Relaxed structures: Cu(111) on Ta2C(0001) (anti-CdI2 structure)

The metal film is strained to fit the substrate, and the learned potential PET-MAD placed it. DFT then relaxed the substrate's upper half and the film's two nearest planes, with the rest of the film rigid.

The interface (18 C, 52 Cu and 36 Ta atoms), relaxed in r2SCAN+rVV10:
106
Lattice="-4.6542 8.0614 0 -9.3085 0 0 0 0 26.8099" pbc="T T F"
Ta -7.756 0.895 5.5
Ta -4.653 0.895 5.5
Ta -1.55 0.895 5.5
Ta -9.307 3.582 5.5
Ta -6.204 3.582 5.5
Ta -3.101 3.582 5.5
Ta -10.859 6.269 5.5
Ta -7.756 6.269 5.5
Ta -4.653 6.269 5.5
C -6.205 0 6.71
C -3.102 0 6.71
C 0.001 0 6.71
C -7.756 2.687 6.71
C -4.654 2.687 6.71
C -1.551 2.687 6.71
C -9.308 5.374 6.71
C -6.205 5.374 6.71
C -3.102 5.374 6.71
Ta -9.308 1.791 7.956
Ta -6.206 1.791 7.956
Ta -3.103 1.791 7.956
Ta -10.86 4.479 7.956
Ta -7.757 4.479 7.956
Ta -4.654 4.479 7.956
Ta -12.411 7.166 7.956
Ta -9.308 7.166 7.956
Ta -6.206 7.166 7.956
Ta -7.767 0.891 10.443
Ta -4.658 0.89 10.417
Ta -1.549 0.898 10.444
Ta -9.307 3.572 10.442
Ta -6.216 3.571 10.425
Ta -3.095 3.575 10.425
Ta -10.861 6.264 10.417
Ta -7.759 6.267 10.417
Ta -4.659 6.277 10.425
C -4.659 2.682 11.639
C -6.207 5.371 11.639
C -3.105 5.367 11.638
C -3.109 0.004 11.658
C -7.756 2.677 11.69
C -1.55 2.686 11.692
C -9.301 5.368 11.659
C -10.869 8.048 11.659
C -4.663 8.058 11.695
Ta -9.308 1.792 12.948
Ta -6.176 1.763 12.904
Ta -3.136 1.801 12.909
Ta -10.86 4.511 12.904
Ta -7.733 4.491 12.909
Ta -4.657 4.473 12.869
Ta -12.414 7.124 12.91
Ta -6.246 7.143 12.904
Ta -9.312 7.16 12.884
Cu -7.266 0.344 15.107
Cu -4.806 0.586 15.06
Cu -2.281 0.699 15.105
Cu -7.076 2.796 15.092
Cu -4.501 2.984 15.062
Cu -2.042 3.211 15.091
Cu -9.116 4.247 15.101
Cu -6.03 5.034 15.065
Cu -3.472 5.343 15.066
Cu -10.545 6.272 15.056
Cu -7.951 6.504 15.057
Cu -4.903 7.345 15.097
Cu -9.336 1.749 15.421
Cu -3.596 0.054 17.148
Cu -5.464 1.98 17.113
Cu -4.669 4.445 17.139
Cu -11.448 4.994 17.115
Cu -9.008 5.701 17.145
Cu -6.414 6.357 17.116
Cu -10.722 7.571 17.148
Cu -7.859 1.388 17.249
Cu -2.969 2.48 17.164
Cu -9.744 3.213 17.246
Cu -7.221 3.947 17.169
Cu -13.135 6.9 17.171
Cu -1.077 0.662 17.25
Cu -8.971 0.306 19.185
Cu -6.465 0.926 19.185
Cu -3.959 1.546 19.185
Cu -1.453 2.166 19.185
Cu -8.255 2.786 19.185
Cu -5.749 3.406 19.185
Cu -3.243 4.026 19.185
Cu -10.045 4.646 19.185
Cu -7.539 5.266 19.185
Cu -5.033 5.887 19.185
Cu -11.835 6.507 19.185
Cu -9.329 7.127 19.185
Cu -6.823 7.747 19.185
Cu -5.033 0.512 21.241
Cu -2.527 1.132 21.241
Cu -9.329 1.753 21.241
Cu -6.823 2.373 21.241
Cu -4.317 2.993 21.241
Cu -11.119 3.613 21.241
Cu -8.613 4.233 21.241
Cu -6.107 4.853 21.241
Cu -3.601 5.473 21.241
Cu -10.403 6.093 21.241
Cu -7.897 6.713 21.241
Cu -5.391 7.333 21.241
Cu -12.193 7.954 21.241

The substrate's slab alone (18 C and 36 Ta atoms), relaxed in r2SCAN+rVV10:
54
Lattice="-4.6542 8.0614 0 -9.3085 0 0 0 0 26.8099" pbc="T T F"
Ta -7.756 0.895 5.5
Ta -4.653 0.895 5.5
Ta -1.55 0.895 5.5
Ta -9.307 3.582 5.5
Ta -6.204 3.582 5.5
Ta -3.101 3.582 5.5
Ta -10.859 6.269 5.5
Ta -7.756 6.269 5.5
Ta -4.653 6.269 5.5
C -6.205 0 6.71
C -3.102 0 6.71
C 0.001 0 6.71
C -7.756 2.687 6.71
C -4.654 2.687 6.71
C -1.551 2.687 6.71
C -9.308 5.374 6.71
C -6.205 5.374 6.71
C -3.102 5.374 6.71
Ta -9.308 1.791 7.956
Ta -6.206 1.791 7.956
Ta -3.103 1.791 7.956
Ta -10.86 4.479 7.956
Ta -7.757 4.479 7.956
Ta -4.654 4.479 7.956
Ta -12.411 7.166 7.956
Ta -9.308 7.166 7.956
Ta -6.206 7.166 7.956
Ta -7.756 0.896 10.434
Ta -4.653 0.896 10.434
Ta -1.55 0.896 10.434
Ta -9.307 3.583 10.434
Ta -6.204 3.583 10.434
Ta -3.101 3.583 10.434
Ta -10.858 6.271 10.434
Ta -7.755 6.271 10.434
Ta -4.653 6.271 10.434
C -9.307 0.001 11.676
C -6.204 0.001 11.676
C -3.101 0.001 11.676
C -10.858 2.688 11.676
C -7.756 2.688 11.676
C -4.653 2.688 11.676
C -12.41 5.375 11.676
C -9.307 5.375 11.676
C -6.204 5.375 11.676
Ta -9.307 1.792 12.89
Ta -6.204 1.792 12.89
Ta -3.102 1.792 12.89
Ta -10.859 4.479 12.89
Ta -7.756 4.479 12.89
Ta -4.653 4.479 12.89
Ta -12.41 7.166 12.89
Ta -9.307 7.166 12.89
Ta -6.204 7.166 12.89

The strained film alone (52 Cu atoms), relaxed in r2SCAN+rVV10:
52
Lattice="-4.6542 8.0614 0 -9.3085 0 0 0 0 26.8099" pbc="T T F"
Cu -4.762 0.345 15.206
Cu -2.255 0.965 15.206
Cu -9.058 1.586 15.206
Cu -6.552 2.206 15.206
Cu -4.046 2.826 15.206
Cu -10.848 3.446 15.206
Cu -8.342 4.066 15.206
Cu -5.836 4.686 15.206
Cu -3.33 5.306 15.206
Cu -10.132 5.926 15.206
Cu -7.626 6.546 15.206
Cu -5.12 7.167 15.206
Cu -11.922 7.787 15.206
Cu -0.824 0.551 17.208
Cu -7.627 1.171 17.208
Cu -5.121 1.791 17.208
Cu -2.614 2.411 17.208
Cu -9.417 3.032 17.208
Cu -6.911 3.652 17.208
Cu -4.405 4.272 17.208
Cu -11.207 4.892 17.208
Cu -8.701 5.512 17.208
Cu -6.195 6.132 17.208
Cu -12.997 6.752 17.208
Cu -10.491 7.372 17.208
Cu -7.985 7.992 17.208
Cu -8.7 0.137 19.225
Cu -6.193 0.757 19.225
Cu -3.687 1.377 19.225
Cu -1.181 1.998 19.225
Cu -7.984 2.618 19.225
Cu -5.477 3.238 19.225
Cu -2.971 3.858 19.225
Cu -9.774 4.478 19.225
Cu -7.268 5.098 19.225
Cu -4.761 5.718 19.225
Cu -11.564 6.338 19.225
Cu -9.058 6.958 19.225
Cu -6.551 7.579 19.225
Cu -4.761 0.344 21.281
Cu -2.255 0.964 21.281
Cu -9.058 1.584 21.281
Cu -6.551 2.204 21.281
Cu -4.045 2.824 21.281
Cu -10.848 3.444 21.281
Cu -8.342 4.065 21.281
Cu -5.835 4.685 21.281
Cu -3.329 5.305 21.281
Cu -10.132 5.925 21.281
Cu -7.626 6.545 21.281
Cu -5.119 7.165 21.281
Cu -11.922 7.785 21.281
